Relaxed structures from a DFT study of these cases:
- MoCl5 adsorbed on a full inhibitor layer of butylamine (bound by BuNH2 → C4H10N* + ½ H2; 5.9 per nm²) on bare Mo(110)
- the reaction [C4H10N]* + MoCl5 → Cl* + [C4H10N]MoCl4 at a full inhibitor layer of butylamine (bound by BuNH2 → C4H10N* + ½ H2; 5.9 per nm²) on bare Mo(110)
- the reaction MoCl5 → MoCl5* (between the inhibitors) at a full inhibitor layer of butylamine (bound by BuNH2 → C4H10N* + ½ H2; 5.9 per nm²) on bare Mo(110)
- MoCl5 adsorbed on a full inhibitor layer of butylamine (bound by BuNH2 → C4H10N* + ½ H2; 5.9 per nm²), less one molecule per cell, on bare Mo(110)
- the reaction [C4H10N]* + MoCl5 → Cl* + [C4H10N]MoCl4* at a full inhibitor layer of butylamine (bound by BuNH2 → C4H10N* + ½ H2; 5.9 per nm²), less one molecule per cell, on bare Mo(110)
- the reaction MoCl5 → MoCl4* + Cl* at a full inhibitor layer of butylamine (bound by BuNH2 → C4H10N* + ½ H2; 5.9 per nm²), less one molecule per cell, on bare Mo(110)
- the reaction MoCl5 → MoCl5* (between the inhibitors) at a full inhibitor layer of butylamine (bound by BuNH2 → C4H10N* + ½ H2; 5.9 per nm²), less one molecule per cell, on bare Mo(110)

They can include metastable forms and reference structures, such as a clean host or a free molecule. Learned potentials proposed many of the starting structures, and made any amorphous part.

A slab (C36Cl5H90Mo89N9, net moment 1.8 μB), relaxed in r2SCAN+rVV10 with the first 44 atoms held:
229
Lattice="12.9631 0 0 -6.1003 11.8623 0 0 0 32.5" pbc="T T F"
Mo 6.482 0 6
Mo 9.15 0.539 6
Mo 11.819 1.078 6
Mo 1.525 1.618 6
Mo 4.194 2.157 6
Mo 6.863 2.696 6
Mo 9.532 3.235 6
Mo -0.762 3.774 6
Mo 1.906 4.314 6
Mo 4.575 4.853 6
Mo 7.244 5.392 6
Mo -3.05 5.931 6
Mo -0.381 6.47 6
Mo 2.288 7.01 6
Mo 4.957 7.549 6
Mo 7.625 8.088 6
Mo -2.669 8.627 6
Mo 0 9.166 6
Mo 2.669 9.706 6
Mo 5.338 10.245 6
Mo -4.957 10.784 6
Mo -2.288 11.323 6
Mo 0 0 8.223
Mo 2.669 0.539 8.223
Mo 5.338 1.078 8.223
Mo 8.007 1.618 8.223
Mo 10.676 2.157 8.223
Mo 0.381 2.696 8.223
Mo 3.05 3.235 8.223
Mo 5.719 3.774 8.223
Mo 8.388 4.314 8.223
Mo -1.906 4.853 8.223
Mo 0.763 5.392 8.223
Mo 3.431 5.931 8.223
Mo 6.1 6.47 8.223
Mo 8.769 7.01 8.223
Mo -1.525 7.549 8.223
Mo 1.144 8.088 8.223
Mo 3.813 8.627 8.223
Mo 6.482 9.166 8.223
Mo -3.813 9.706 8.223
Mo -1.144 10.245 8.223
Mo 1.525 10.784 8.223
Mo 4.194 11.323 8.223
Mo 9.149 0.542 10.427
Mo 4.187 2.163 10.434
Mo 7.253 5.411 10.441
Mo 0.001 9.166 10.421
Mo -4.952 10.78 10.422
Mo 6.489 0.008 10.464
Mo 11.814 1.079 10.462
Mo 1.53 1.617 10.465
Mo 6.857 2.704 10.471
Mo 9.538 3.245 10.474
Mo -0.756 3.797 10.457
Mo 1.908 4.31 10.451
Mo 4.584 4.861 10.479
Mo 9.9 5.911 10.453
Mo -0.394 6.455 10.468
Mo 2.287 6.997 10.461
Mo 4.941 7.534 10.466
Mo 7.615 8.074 10.477
Mo -2.664 8.62 10.465
Mo 2.666 9.71 10.46
Mo 5.352 10.246 10.459
Mo -2.29 11.321 10.468
Mo 2.684 0.529 12.513
Mo 10.702 2.156 12.511
Mo 5.748 3.777 12.539
Mo -1.54 7.528 12.514
Mo 6.482 9.155 12.523
Mo 1.53 10.777 12.515
Mo 5.372 1.055 12.642
Mo 0.433 2.631 12.601
Mo 8.428 4.253 12.626
Mo 0.758 5.459 12.649
Mo 3.422 5.848 12.632
Mo 8.752 7.055 12.639
Mo 1.155 8.076 12.632
Mo 3.787 8.703 12.592
Mo -1.154 10.266 12.639
Mo 7.981 1.601 12.676
Mo 3.041 3.242 12.691
Mo -3.774 9.704 12.661
Mo 4.237 11.317 12.654
Mo 6.843 11.85 12.654
Mo -1.898 4.85 12.804
Mo 6.098 6.456 12.809
N 1.769 2.538 14.342
N 2.426 8.484 14.306
N 6.67 1.18 14.381
N 9.699 4.05 14.381
N -0.501 5.429 14.412
N 4.616 6.19 14.416
N 7.514 6.992 14.4
N -2.46 9.979 14.371
N 5.529 11.567 14.375
H 1.824 1.544 14.595
H 9.753 3.045 14.591
H 6.72 0.228 14.744
H -0.429 7.499 14.815
H 2.502 7.591 14.795
H -2.373 9.065 14.816
H 2.408 10.521 14.843
H 5.589 10.643 14.803
H 4.666 4.177 14.937
H 7.585 6.128 14.931
H 4.533 7.096 14.877
H 7.51 9.049 14.865
H 3.689 0.107 15.043
H -0.418 4.581 14.967
H 11.715 1.678 15.088
H 6.79 3.083 15.253
C 2.254 9.528 15.321
H 1.722 4.307 15.439
C 4.515 5.146 15.449
C -0.611 6.548 15.365
C 7.34 8.076 15.377
C 11.517 0.668 15.483
H 9.652 5.77 15.549
C -2.592 10.963 15.459
C 6.555 2.055 15.56
C 1.581 3.241 15.623
C 9.488 4.7 15.685
H 1.233 9.514 15.726
H 3.486 5.12 15.827
H -1.628 6.614 15.775
H 6.307 8.088 15.754
H 10.49 0.669 15.873
H 5.516 2.058 15.92
H -3.619 10.954 15.851
H 0.542 3.106 15.965
H 8.437 4.576 15.99
H 4.272 9.4 16.003
H 0.552 0.466 16.247
H 1.396 6.501 16.167
H -3.636 8.041 16.208
H -0.589 10.774 16.205
H 8.515 1.652 16.326
H 6.48 5.352 16.334
H 3.542 2.838 16.4
C 3.262 9.354 16.437
H -1.553 4.195 16.519
C 0.362 6.447 16.535
C 12.485 0.332 16.606
C 8.291 7.954 16.563
C -1.615 10.684 16.589
C 7.476 1.593 16.678
C 2.501 2.757 16.732
C 5.439 5.233 16.656
C 10.356 4.158 16.811
H 3.15 8.336 16.835
H 6.284 11.125 16.825
H 7.282 0.528 16.863
H 2.321 1.691 16.912
H -1.732 9.634 16.889
H 10.125 3.098 16.972
H 0.257 5.449 16.978
H 8.196 6.939 16.967
H 5.397 4.255 17.149
H 0.284 8.49 17.228
H 3.248 11.364 17.194
H 5.197 7.297 17.278
H -4.813 9.969 17.316
H 4.468 0.755 17.532
C 0.137 7.482 17.631
C 3.144 10.345 17.578
H -0.573 2.188 17.692
C 5.089 6.291 17.697
C 8.036 8.946 17.69
H 7.5 3.42 17.816
H 2.431 4.605 17.829
C -1.797 11.571 17.812
C 12.259 1.119 17.889
H -2.633 5.996 17.92
C 7.32 2.353 17.989
C 2.299 3.536 18.029
H 4.032 6.188 17.97
H -0.91 7.437 17.954
H 6.997 8.854 18.024
H 2.145 10.28 18.026
C 10.166 4.929 18.113
H -2.839 11.505 18.15
H 11.216 0.995 18.203
H 5.194 10.029 18.214
H 6.279 2.272 18.325
H 1.261 3.419 18.36
H 9.123 4.841 18.441
H 2.103 7.329 18.553
H -2.954 8.779 18.583
C 4.19 10.076 18.64
H 0.181 11.24 18.641
H 1.262 0.758 18.73
H 7.007 6.241 18.712
H 9.292 1.9 18.774
H 4.282 3.227 18.848
C 1.048 7.272 18.833
H -0.823 4.556 18.928
C -4.005 8.728 18.881
C 0.211 0.676 19.021
C 5.943 6.164 18.952
C -0.864 11.189 18.952
C 8.246 1.84 19.083
C 3.238 3.112 19.149
H 4.005 9.113 19.126
C -1.87 4.465 19.228
H 8.041 0.798 19.336
H 0.887 6.291 19.287
H 8.788 7.749 19.335
H -1.051 10.168 19.294
H 6.88 11.501 19.302
H 3.085 2.065 19.421
H 5.783 5.194 19.431
H 4.203 10.865 19.394
H 10.912 3.422 19.493
H 0.888 8.023 19.606
H 5.702 6.934 19.685
H -4.172 9.478 19.655
H -0.98 11.851 19.812
H 0.058 1.278 19.918
H 8.145 2.418 20.003
H 3.084 3.716 20.044
H -2.006 5.062 20.131
Cl 1.877 10.283 21.063
Cl 6.096 9.401 21.225
Cl 3.482 7.512 21.549
Cl 10.53 0.264 21.839
Mo 3.949 9.807 21.949
Cl 3.842 9.688 24.157

A slab (C36H90Mo88N9), relaxed in r2SCAN+rVV10 with the first 44 atoms held:
223
Lattice="12.9631 0 0 -6.1003 11.8623 0 0 0 27.5" pbc="T T F"
Mo 6.482 0 6
Mo 9.15 0.539 6
Mo 11.819 1.078 6
Mo 1.525 1.618 6
Mo 4.194 2.157 6
Mo 6.863 2.696 6
Mo 9.532 3.235 6
Mo -0.762 3.774 6
Mo 1.906 4.314 6
Mo 4.575 4.853 6
Mo 7.244 5.392 6
Mo -3.05 5.931 6
Mo -0.381 6.47 6
Mo 2.288 7.01 6
Mo 4.957 7.549 6
Mo 7.625 8.088 6
Mo -2.669 8.627 6
Mo 0 9.166 6
Mo 2.669 9.706 6
Mo 5.338 10.245 6
Mo -4.957 10.784 6
Mo -2.288 11.323 6
Mo 0 0 8.223
Mo 2.669 0.539 8.223
Mo 5.338 1.078 8.223
Mo 8.007 1.618 8.223
Mo 10.676 2.157 8.223
Mo 0.381 2.696 8.223
Mo 3.05 3.235 8.223
Mo 5.719 3.774 8.223
Mo 8.388 4.314 8.223
Mo -1.906 4.853 8.223
Mo 0.763 5.392 8.223
Mo 3.431 5.931 8.223
Mo 6.1 6.47 8.223
Mo 8.769 7.01 8.223
Mo -1.525 7.549 8.223
Mo 1.144 8.088 8.223
Mo 3.813 8.627 8.223
Mo 6.482 9.166 8.223
Mo -3.813 9.706 8.223
Mo -1.144 10.245 8.223
Mo 1.525 10.784 8.223
Mo 4.194 11.323 8.223
Mo 9.148 0.542 10.422
Mo 4.187 2.162 10.432
Mo 7.254 5.41 10.441
Mo 0 9.165 10.421
Mo -4.954 10.784 10.421
Mo 6.488 0.007 10.461
Mo 11.813 1.08 10.463
Mo 1.527 1.617 10.466
Mo 6.857 2.703 10.468
Mo 9.538 3.245 10.474
Mo -0.754 3.797 10.462
Mo 1.908 4.309 10.452
Mo 4.585 4.858 10.481
Mo 9.903 5.909 10.45
Mo -0.389 6.457 10.473
Mo 2.289 6.997 10.469
Mo 4.941 7.529 10.469
Mo 7.616 8.073 10.474
Mo -2.665 8.62 10.463
Mo 2.664 9.707 10.46
Mo 5.351 10.246 10.455
Mo -2.291 11.32 10.466
Mo 2.682 0.528 12.509
Mo 10.699 2.152 12.508
Mo 5.746 3.774 12.541
Mo -1.538 7.527 12.507
Mo 6.483 9.157 12.507
Mo 1.523 10.779 12.505
Mo 5.368 1.055 12.64
Mo 0.432 2.626 12.604
Mo 8.422 4.253 12.623
Mo 3.424 5.829 12.647
Mo 8.756 7.052 12.629
Mo 3.776 8.709 12.594
Mo -1.151 10.261 12.64
Mo 4.228 11.311 12.644
Mo 7.981 1.604 12.673
Mo 3.047 3.244 12.695
Mo 0.762 5.46 12.656
Mo 1.164 8.083 12.656
Mo -3.769 9.704 12.66
Mo 6.835 11.851 12.659
Mo -1.898 4.851 12.812
Mo 6.105 6.46 12.808
N 6.666 1.172 14.386
N 1.784 2.529 14.354
N 9.68 4.062 14.392
N -0.49 5.401 14.431
N 4.596 6.268 14.413
N 7.526 7.026 14.405
N 2.455 8.472 14.353
N -2.45 9.945 14.384
N 5.51 11.505 14.382
H 1.811 1.525 14.574
H 9.727 3.053 14.585
H 6.713 0.213 14.734
H 4.51 7.231 14.741
H 2.516 7.553 14.795
H -2.369 9.021 14.806
H 7.658 9.083 14.834
H 5.566 10.561 14.766
H 7.575 6.168 14.947
H -0.426 7.456 14.872
H -0.406 4.537 14.96
H 2.472 10.472 14.985
H 3.713 0.057 15.084
H 11.639 1.576 15.186
H 6.721 3.068 15.27
H 4.73 4.383 15.313
C -0.606 6.497 15.402
C 7.396 8.137 15.353
C 2.297 9.468 15.415
C 11.423 0.55 15.518
H 1.768 4.261 15.511
C -2.583 10.91 15.481
C 6.511 2.03 15.565
C 1.584 3.193 15.648
C 4.513 5.419 15.607
H 9.614 5.772 15.566
C 9.457 4.699 15.692
H 6.352 8.248 15.685
H 10.371 0.534 15.845
H -1.625 6.556 15.811
H 1.267 9.46 15.801
H 5.467 2.004 15.916
H -3.615 10.913 15.865
H 0.529 3.083 15.96
H 8.404 4.568 15.997
H 3.476 5.415 15.981
H 1.397 6.451 16.202
H 4.298 9.355 16.193
H -0.591 10.696 16.25
H -3.624 8.032 16.279
H 0.405 0.272 16.376
H 8.472 1.7 16.373
H 3.504 2.793 16.535
H -1.579 4.217 16.521
H 6.458 5.6 16.53
C 0.366 6.379 16.572
C 8.286 7.971 16.581
C 3.27 9.232 16.563
C -1.621 10.608 16.621
C 12.319 0.166 16.683
C 7.429 1.597 16.698
H 2.3 1.551 16.832
C 2.446 2.637 16.774
C 10.332 4.157 16.814
C 5.418 5.866 16.75
H 5.384 6.959 16.825
H 7.274 0.525 16.883
H 3.185 8.181 16.876
H -1.748 9.556 16.911
H 6.071 10.961 16.891
H 10.12 3.091 16.958
H 0.271 5.374 17.001
H 8.143 6.958 16.976
H 0.28 8.413 17.279
H -4.795 9.983 17.35
H 3.169 11.178 17.47
H 4.434 0.676 17.563
C 0.133 7.403 17.675
C 8.002 8.96 17.701
H -0.747 2.025 17.75
H 7.314 3.437 17.797
C 3.033 10.132 17.766
C -1.82 11.492 17.843
H -2.706 5.981 17.942
C 12.057 0.961 17.952
C 7.196 2.365 17.991
H 5.02 4.193 18.026
H -0.914 7.355 17.997
H 6.939 8.899 17.965
C 2.105 3.269 18.12
H 2.254 4.351 18.052
C 10.128 4.908 18.125
C 5.027 5.283 18.096
H 1.987 10.037 18.081
H 11.001 0.859 18.23
H -2.864 11.416 18.171
H 6.155 2.225 18.305
H 1.037 3.126 18.318
H 3.998 5.581 18.331
H 9.09 4.784 18.457
H 2.094 7.203 18.579
H 4.997 9.886 18.644
H -3.049 8.74 18.699
H 0.151 11.221 18.698
H 1.028 0.532 18.818
H 9.171 2.084 18.834
H -0.846 4.591 18.921
C 1.043 7.185 18.877
C -4.115 8.695 18.939
C 3.948 9.804 18.937
H 6.984 5.433 19.023
C -0.896 11.127 18.995
C -0.025 0.512 19.109
C 8.127 1.939 19.117
H 3.978 2.849 19.146
C -1.887 4.463 19.229
C 5.95 5.729 19.221
C 2.905 2.716 19.294
H 0.852 6.216 19.344
H 5.938 6.818 19.325
H 8.643 7.701 19.345
H 3.783 8.783 19.29
H -1.055 10.094 19.316
H 7.995 0.88 19.355
H 2.728 1.648 19.428
H 6.602 11.351 19.408
H 10.936 3.408 19.474
H 0.901 7.957 19.637
H -4.309 9.427 19.726
H 3.786 10.48 19.78
H -1.054 11.775 19.86
H -0.141 1.154 19.985
H 7.946 2.513 20.029
H -2.036 5.041 20.144
H 2.635 3.216 20.226
H 5.658 5.297 20.18

A slab (C36H90Mo88N9), relaxed in r2SCAN+rVV10 with the first 44 atoms held:
223
Lattice="12.9631 0 0 -6.1003 11.8623 0 0 0 27.5" pbc="T T F"
Mo 6.482 0 6
Mo 9.15 0.539 6
Mo 11.819 1.078 6
Mo 1.525 1.618 6
Mo 4.194 2.157 6
Mo 6.863 2.696 6
Mo 9.532 3.235 6
Mo -0.762 3.774 6
Mo 1.906 4.314 6
Mo 4.575 4.853 6
Mo 7.244 5.392 6
Mo -3.05 5.931 6
Mo -0.381 6.47 6
Mo 2.288 7.01 6
Mo 4.957 7.549 6
Mo 7.625 8.088 6
Mo -2.669 8.627 6
Mo 0 9.166 6
Mo 2.669 9.706 6
Mo 5.338 10.245 6
Mo -4.957 10.784 6
Mo -2.288 11.323 6
Mo 0 0 8.223
Mo 2.669 0.539 8.223
Mo 5.338 1.078 8.223
Mo 8.007 1.618 8.223
Mo 10.676 2.157 8.223
Mo 0.381 2.696 8.223
Mo 3.05 3.235 8.223
Mo 5.719 3.774 8.223
Mo 8.388 4.314 8.223
Mo -1.906 4.853 8.223
Mo 0.763 5.392 8.223
Mo 3.431 5.931 8.223
Mo 6.1 6.47 8.223
Mo 8.769 7.01 8.223
Mo -1.525 7.549 8.223
Mo 1.144 8.088 8.223
Mo 3.813 8.627 8.223
Mo 6.482 9.166 8.223
Mo -3.813 9.706 8.223
Mo -1.144 10.245 8.223
Mo 1.525 10.784 8.223
Mo 4.194 11.323 8.223
Mo 9.148 0.543 10.423
Mo 4.185 2.162 10.431
Mo 7.252 5.411 10.443
Mo 0.002 9.166 10.422
Mo -4.954 10.781 10.422
Mo 6.487 0.007 10.463
Mo 11.813 1.079 10.462
Mo 1.527 1.616 10.465
Mo 6.856 2.703 10.469
Mo 9.538 3.246 10.473
Mo -0.756 3.798 10.459
Mo 1.908 4.311 10.454
Mo 4.583 4.86 10.478
Mo 9.901 5.911 10.454
Mo -0.39 6.458 10.473
Mo 2.288 7.001 10.465
Mo 4.941 7.532 10.465
Mo 7.615 8.073 10.476
Mo -2.663 8.62 10.464
Mo 2.665 9.709 10.461
Mo 5.35 10.245 10.458
Mo -2.29 11.32 10.468
Mo 2.683 0.526 12.508
Mo 10.701 2.153 12.509
Mo 5.746 3.771 12.534
Mo -1.537 7.531 12.508
Mo 6.481 9.153 12.515
Mo 1.527 10.778 12.506
Mo 5.37 1.053 12.641
Mo 0.428 2.627 12.599
Mo 8.428 4.25 12.622
Mo 3.424 5.846 12.637
Mo 8.753 7.056 12.639
Mo 3.786 8.702 12.601
Mo -1.154 10.264 12.644
Mo 7.983 1.601 12.673
Mo 3.038 3.241 12.69
Mo 0.762 5.464 12.653
Mo 1.169 8.085 12.657
Mo -3.775 9.699 12.66
Mo 4.233 11.314 12.651
Mo 6.838 11.847 12.661
Mo -1.896 4.852 12.809
Mo 6.098 6.453 12.813
N 6.674 1.162 14.388
N 1.761 2.53 14.35
N 9.694 4.05 14.391
N -0.491 5.412 14.43
N 4.614 6.174 14.435
N 7.521 6.969 14.414
N 2.462 8.486 14.355
N -2.462 9.958 14.385
N 5.52 11.515 14.391
H 1.803 1.529 14.581
H 9.735 3.039 14.58
H 6.72 0.203 14.733
H 2.524 7.577 14.817
H -2.381 9.035 14.811
H 5.574 10.575 14.782
H 7.59 6.094 14.926
H 4.522 7.086 14.882
H -0.417 7.471 14.856
H 7.509 9.013 14.899
H 2.492 10.501 14.943
H 4.645 4.167 14.959
H -0.412 4.552 14.965
H 3.685 0.074 15.075
H 11.685 1.596 15.168
H 6.781 3.053 15.277
C -0.605 6.516 15.392
C 7.339 8.037 15.399
C 2.302 9.508 15.393
C 11.477 0.575 15.522
H 1.71 4.28 15.468
C 4.502 5.137 15.466
C -2.599 10.926 15.478
C 6.548 2.02 15.571
C 1.567 3.211 15.633
H 9.645 5.755 15.572
C 9.482 4.683 15.694
H 3.471 5.118 15.848
H -1.626 6.584 15.796
H 6.302 8.046 15.769
H 1.268 9.519 15.769
H 10.439 0.568 15.889
H 5.507 2.018 15.931
H -3.628 10.919 15.869
H 0.525 3.075 15.975
H 8.431 4.557 16.004
H 1.393 6.457 16.209
H -3.644 8.003 16.241
H 4.293 9.358 16.179
H -0.6 10.727 16.232
H 0.49 0.294 16.309
H 8.506 1.617 16.346
H 3.524 2.798 16.412
H 6.466 5.341 16.354
H -1.557 4.173 16.519
C 0.357 6.406 16.571
C 8.282 7.911 16.59
C 3.262 9.283 16.552
C -1.626 10.638 16.612
C 12.416 0.205 16.66
C 7.466 1.556 16.693
C 2.482 2.709 16.74
C 5.427 5.212 16.675
C 10.353 4.133 16.815
H 7.273 0.49 16.876
H 2.303 1.639 16.898
H 3.137 8.248 16.896
H -1.747 9.589 16.911
H 6.167 11.005 16.893
H 10.124 3.071 16.968
H 0.246 5.41 17.018
H 8.189 6.896 16.996
H 5.387 4.23 17.161
H 0.299 8.453 17.239
H 5.188 7.269 17.306
H -4.817 9.928 17.33
H 3.223 11.256 17.407
H 4.458 0.711 17.548
H -0.598 2.085 17.702
C 5.07 6.263 17.719
C 0.124 7.455 17.651
C 8.017 8.91 17.708
C 3.059 10.224 17.731
H 7.487 3.386 17.821
C -1.817 11.53 17.83
C 12.211 1.024 17.925
H 2.412 4.536 17.866
H -2.625 5.963 17.935
C 7.297 2.322 17.997
C 2.275 3.464 18.048
H 4.007 6.161 17.972
H -0.931 7.433 17.95
H 6.969 8.829 18.021
C 10.167 4.897 18.122
H 2.013 10.167 18.056
H 11.166 0.929 18.244
H -2.863 11.473 18.156
H 6.252 2.251 18.321
H 1.234 3.345 18.373
H 9.123 4.814 18.449
H 2.061 7.261 18.61
H -2.987 8.753 18.623
H 5.023 9.943 18.605
H 0.146 11.203 18.685
H 1.215 0.66 18.757
H 9.255 1.873 18.807
H 6.973 6.202 18.758
H 4.254 3.153 18.873
H -0.824 4.508 18.931
C 1.001 7.245 18.878
C -4.039 8.692 18.912
C 3.973 9.901 18.905
C 5.906 6.129 18.985
C -0.903 11.151 18.987
C 0.167 0.594 19.06
C 8.206 1.816 19.107
C 3.21 3.018 19.164
C -1.871 4.422 19.234
H 7.992 0.772 19.348
H 0.796 6.28 19.348
H 3.782 8.895 19.287
H -1.097 10.13 19.324
H 6.837 11.42 19.348
H 3.07 1.961 19.401
H 8.762 7.705 19.354
H 10.908 3.375 19.484
H 5.739 5.158 19.46
H 0.839 8.025 19.626
H 5.668 6.907 19.714
H -4.213 9.44 19.689
H 3.836 10.605 19.729
H -1.034 11.818 19.842
H 0.036 1.219 19.946
H 8.091 2.402 20.022
H 3.043 3.591 20.079
H -2.003 5.011 20.144

A slab (C36Cl5H90Mo89N9, net moment 0.9 μB), relaxed in r2SCAN+rVV10 with the first 44 atoms held:
229
Lattice="12.9631 0 0 -6.1003 11.8623 0 0 0 32.5" pbc="T T F"
Mo 6.482 0 6
Mo 9.15 0.539 6
Mo 11.819 1.078 6
Mo 1.525 1.618 6
Mo 4.194 2.157 6
Mo 6.863 2.696 6
Mo 9.532 3.235 6
Mo -0.762 3.774 6
Mo 1.906 4.314 6
Mo 4.575 4.853 6
Mo 7.244 5.392 6
Mo -3.05 5.931 6
Mo -0.381 6.47 6
Mo 2.288 7.01 6
Mo 4.957 7.549 6
Mo 7.625 8.088 6
Mo -2.669 8.627 6
Mo 0 9.166 6
Mo 2.669 9.706 6
Mo 5.338 10.245 6
Mo -4.957 10.784 6
Mo -2.288 11.323 6
Mo 0 0 8.223
Mo 2.669 0.539 8.223
Mo 5.338 1.078 8.223
Mo 8.007 1.618 8.223
Mo 10.676 2.157 8.223
Mo 0.381 2.696 8.223
Mo 3.05 3.235 8.223
Mo 5.719 3.774 8.223
Mo 8.388 4.314 8.223
Mo -1.906 4.853 8.223
Mo 0.763 5.392 8.223
Mo 3.431 5.931 8.223
Mo 6.1 6.47 8.223
Mo 8.769 7.01 8.223
Mo -1.525 7.549 8.223
Mo 1.144 8.088 8.223
Mo 3.813 8.627 8.223
Mo 6.482 9.166 8.223
Mo -3.813 9.706 8.223
Mo -1.144 10.245 8.223
Mo 1.525 10.784 8.223
Mo 4.194 11.323 8.223
Mo 9.157 0.531 10.424
Mo 11.834 1.098 10.445
Mo 4.19 2.173 10.401
Mo 6.871 2.71 10.436
Mo 9.55 3.277 10.442
Mo 1.907 4.328 10.429
Mo -2.285 11.328 10.433
Mo 0.386 11.829 10.387
Mo 1.513 1.607 10.491
Mo -0.741 3.818 10.459
Mo 4.588 4.865 10.5
Mo 7.24 5.416 10.468
Mo 9.896 5.923 10.461
Mo -0.401 6.46 10.476
Mo 2.287 7.007 10.462
Mo 4.941 7.537 10.476
Mo 7.596 8.051 10.469
Mo -2.671 8.616 10.47
Mo -0.013 9.165 10.472
Mo 2.673 9.704 10.475
Mo 5.358 10.246 10.468
Mo -4.97 10.763 10.465
Mo 5.364 1.058 12.501
Mo 8.039 1.641 12.479
Mo 10.684 2.173 12.48
Mo -3.853 9.687 12.503
Mo 2.737 0.487 12.6
Mo 0.423 2.661 12.612
Mo 8.486 4.254 12.611
Mo 0.785 5.415 12.629
Mo 3.466 5.885 12.633
Mo -1.598 7.534 12.64
Mo 1.211 8.036 12.638
Mo 3.758 8.698 12.617
Mo 1.541 10.84 12.642
Mo 4.144 11.416 12.632
Mo 3.074 3.231 12.673
Mo 5.783 3.679 12.694
Mo 8.747 7.038 12.701
Mo 6.393 9.207 12.659
Mo -1.128 10.189 12.669
Mo 12.867 0.022 12.811
Mo -1.833 4.851 12.826
Mo 6.106 6.499 12.813
N 9.793 3.932 14.34
N -1.335 8.816 14.348
N 0.158 1.51 14.385
N -0.31 5.001 14.442
N 4.595 6.514 14.397
N 6.702 10.402 14.418
N 2.854 11.281 14.356
H 9.835 2.908 14.467
N 7.572 6.645 14.47
N 2.264 8.239 14.477
H 4.559 7.505 14.649
Cl -0.218 11.638 14.572
H 1.104 1.327 14.703
H 2.546 7.288 14.691
H -0.394 8.842 14.729
Mo 4.378 1.785 14.793
H -0.198 4.076 14.849
H 7.545 5.689 14.814
H -5.318 10.416 14.8
H 8.105 1.291 14.901
H 3.035 10.433 14.882
Cl 2.582 3.317 15.042
Cl -3.355 11.845 15.038
Cl 6.227 3.366 15.119
H -0.296 6.931 15.189
H -3.192 9.274 15.212
C 8.795 0.528 15.316
H 4.328 4.717 15.357
H 7.928 8.466 15.432
H 9.753 1.04 15.461
H -1.246 2.63 15.465
C -2.235 8.833 15.513
H 4.997 11.071 15.459
C -0.596 1.768 15.622
H 9.567 5.514 15.647
C 4.198 5.757 15.59
C -0.522 5.935 15.558
H 5.292 9.358 15.601
H 1.341 9.765 15.607
C 5.795 10.335 15.581
C 9.436 4.436 15.678
H 3.115 5.885 15.748
C 7.445 7.519 15.66
C 1.698 8.744 15.738
H 8.369 4.247 15.841
H -1.585 5.953 15.814
H 6.388 7.741 15.829
H -2.46 7.802 15.809
H 11.702 0.934 15.862
H 0.815 8.146 15.99
H -1.477 10.622 16.48
H 0.912 2.922 16.633
H 1.195 11.491 16.594
C 8.281 0.086 16.684
C -1.662 9.575 16.717
H 1.134 1.229 16.773
C 0.359 2.002 16.796
H 10.157 2.746 16.789
C 0.254 5.656 16.842
H 1.278 6.038 16.77
H 3.486 9.288 16.822
C 10.153 3.832 16.881
H -1.766 4.14 16.899
H 5.9 5.611 16.876
C 4.877 5.979 16.927
H 9.112 6.946 16.909
C 2.615 8.641 16.948
C 6.519 10.551 16.9
H 6.981 11.536 16.908
H 0.354 4.578 16.991
H 7.736 5.882 17.018
C 8.021 6.932 16.951
H 2.998 7.62 17.003
H -0.689 9.14 16.967
H 7.344 9.842 16.959
H 2.86 11.175 17.052
Cl 4.584 1.513 17.243
H 4.921 7.039 17.194
H 7.575 2.006 17.321
H 3.942 4.18 17.642
C 8.196 1.196 17.716
H -3.489 10.042 17.727
H 9.195 1.598 17.886
H -0.584 7.319 17.936
C -2.555 9.511 17.944
C 4.124 5.198 18.003
H 4.776 11.102 18.025
H 8.398 3.938 18.105
H -1.465 5.836 18.11
C -0.45 6.241 18.064
H -2.819 8.469 18.149
H 5.154 9.396 18.076
C 5.608 10.39 18.109
C -0.231 2.06 18.191
C 9.45 4.236 18.177
H 9.445 5.321 18.234
H 3.137 5.652 18.156
C 7.576 7.634 18.229
H 7.94 8.657 18.215
H 1.429 9.939 18.21
H -0.824 2.965 18.304
H 6.487 7.695 18.253
H 1.049 8.248 18.335
C 1.881 8.946 18.251
H 12.04 1.228 18.36
H 6.628 0.306 18.913
C 7.628 0.723 19.046
H -1.666 11.175 18.998
H 1.559 2.905 19.067
H 1.494 1.159 19.162
C 0.882 2.062 19.233
H 5.811 4.576 19.198
C -1.902 10.124 19.175
C 4.873 5.124 19.324
C 0.266 5.947 19.374
H 1.283 6.345 19.377
H -0.971 9.604 19.423
H 10.105 2.618 19.499
C 10.029 3.706 19.483
H 0.341 4.87 19.541
C 8.061 6.988 19.521
H 3.288 7.876 19.515
C 2.749 8.828 19.496
H 3.489 9.627 19.547
C 6.291 10.577 19.459
H 6.743 11.563 19.549
H 2.166 11.822 19.5
H 7.714 5.958 19.617
H 9.153 6.983 19.588
H 7.081 9.842 19.615
H -1.94 4.111 19.68
H 5.115 6.118 19.711
H 7.547 1.553 19.752
H -2.56 10.064 20.046
H 4.288 4.601 20.083
H 0.491 2.135 20.25
H -0.263 6.383 20.224
H 9.388 4.004 20.316
H 5.575 10.466 20.276
H 7.686 7.544 20.384
H 2.142 8.885 20.402
